Relaxed structures: Fddd Sc2Te3(001) on Ibam SiSe2(010)

3 cells of Sc2Te3(001) on 4 of SiSe2(010), with [010] along [001]; the film is strained by +0.1% and −3.0% in the plane and +1.1% along its normal. The learned potential PET-MAD placed the film on the substrate, for up to three pairs of terminations. DFT then relaxed up to 6 Å on each side of the interface, with the rest of the substrate held and the rest of the film rigid, and the same atoms of each slab alone.

The strained slab of Fddd Sc2Te3(001) alone (48 Sc and 72 Te atoms), relaxed in r2SCAN+rVV10:
120
Lattice="-11.7015 0 0 -5.8508 -12.0155 0 0 0 38.4" pbc="T T F"
Te -11.512 -10.996 7.669
Te -6.034 -10.999 7.668
Te -11.885 -6.994 7.668
Te -5.662 -6.991 7.668
Te -11.512 -2.985 7.668
Te -6.034 -2.988 7.668
Sc -8.773 -10.997 8.191
Sc -14.624 -6.992 8.19
Sc -8.773 -2.987 8.19
Sc -11.699 -8.994 9.745
Sc -5.848 -4.989 9.745
Sc -11.698 -0.983 9.745
Sc -5.848 -8.994 9.768
Sc -11.698 -4.989 9.768
Sc -5.847 -0.984 9.769
Te -14.615 -9.138 9.945
Te -8.78 -8.852 9.946
Te -8.765 -5.133 9.944
Te -2.93 -4.847 9.946
Te -2.914 -1.128 9.945
Te -8.78 -0.842 9.946
Te -11.678 -10.991 11.9
Sc -8.773 -10.999 11.948
Te -5.867 -11.004 11.9
Sc -14.623 -6.994 11.948
Te -11.718 -6.999 11.899
Te -5.827 -6.986 11.9
Te -11.678 -2.98 11.899
Sc -8.773 -2.989 11.948
Te -5.867 -2.994 11.9
Te -14.636 -9.015 13.99
Te -8.761 -8.976 13.987
Sc -5.847 -8.994 14.035
Sc -11.698 -4.989 14.035
Te -8.786 -5.01 13.99
Te -2.91 -4.97 13.987
Te -8.761 -0.965 13.987
Sc -5.847 -0.984 14.035
Te -2.935 -1.005 13.99
Te -5.843 -11.06 16.075
Sc -14.623 -11 16.099
Sc -8.773 -10.995 16.056
Te -11.702 -10.932 16.076
Te -11.693 -7.055 16.075
Sc -14.623 -6.99 16.056
Sc -8.772 -6.995 16.099
Te -5.851 -6.927 16.076
Sc -8.773 -2.985 16.056
Te -5.843 -3.05 16.075
Sc -2.921 -2.99 16.099
Te -11.702 -2.922 16.076
Sc -5.846 -8.995 18.117
Sc -11.697 -4.989 18.117
Sc -5.846 -0.984 18.117
Te -14.636 -8.974 18.166
Te -8.76 -9.018 18.166
Te -8.785 -4.969 18.166
Te -2.91 -5.013 18.166
Te -8.76 -1.008 18.166
Te -2.934 -0.964 18.166
Te -11.716 -10.977 20.236
Te -5.831 -11.016 20.236
Te -11.682 -7.011 20.236
Te -5.865 -6.972 20.236
Te -11.716 -2.966 20.236
Te -5.831 -3.006 20.236
Sc -14.623 -10.998 20.284
Sc -8.773 -6.993 20.284
Sc -2.922 -2.988 20.284
Te -8.77 -9.058 22.327
Sc -11.697 -8.992 22.346
Sc -5.846 -8.996 22.305
Te -14.624 -8.929 22.323
Te -2.919 -5.053 22.327
Sc -11.697 -4.991 22.305
Sc -5.846 -4.987 22.346
Te -8.774 -4.924 22.323
Sc -11.697 -0.982 22.346
Te -8.77 -1.048 22.327
Sc -5.846 -0.986 22.305
Te -2.923 -0.918 22.323
Sc -14.624 -10.997 24.366
Te -11.709 -11.018 24.412
Te -5.837 -10.977 24.415
Te -11.688 -6.972 24.415
Sc -8.774 -6.992 24.366
Te -5.858 -7.013 24.412
Te -11.709 -3.008 24.412
Te -5.837 -2.966 24.415
Sc -2.923 -2.986 24.366
Sc -11.699 -8.993 26.447
Sc -5.849 -4.988 26.447
Sc -11.699 -0.983 26.447
Te -14.598 -8.986 26.491
Te -8.798 -9.006 26.492
Te -8.747 -4.98 26.491
Te -2.948 -5.001 26.492
Te -8.798 -0.996 26.492
Te -2.896 -0.975 26.491
Te -11.695 -11.149 28.431
Te -5.856 -10.841 28.429
Te -5.844 -7.143 28.431
Te -11.707 -6.835 28.429
Te -11.695 -3.138 28.431
Te -5.856 -2.83 28.429
Sc -14.625 -10.995 28.634
Sc -8.776 -10.996 28.648
Sc -14.627 -6.991 28.648
Sc -8.774 -6.99 28.634
Sc -8.776 -2.986 28.648
Sc -2.923 -2.985 28.634
Sc -11.702 -8.992 30.16
Sc -5.851 -4.987 30.16
Sc -11.702 -0.982 30.16
Te -14.446 -8.997 30.721
Te -8.954 -8.995 30.726
Te -8.596 -4.992 30.721
Te -3.104 -4.99 30.726
Te -8.954 -0.985 30.726
Te -2.745 -0.987 30.721
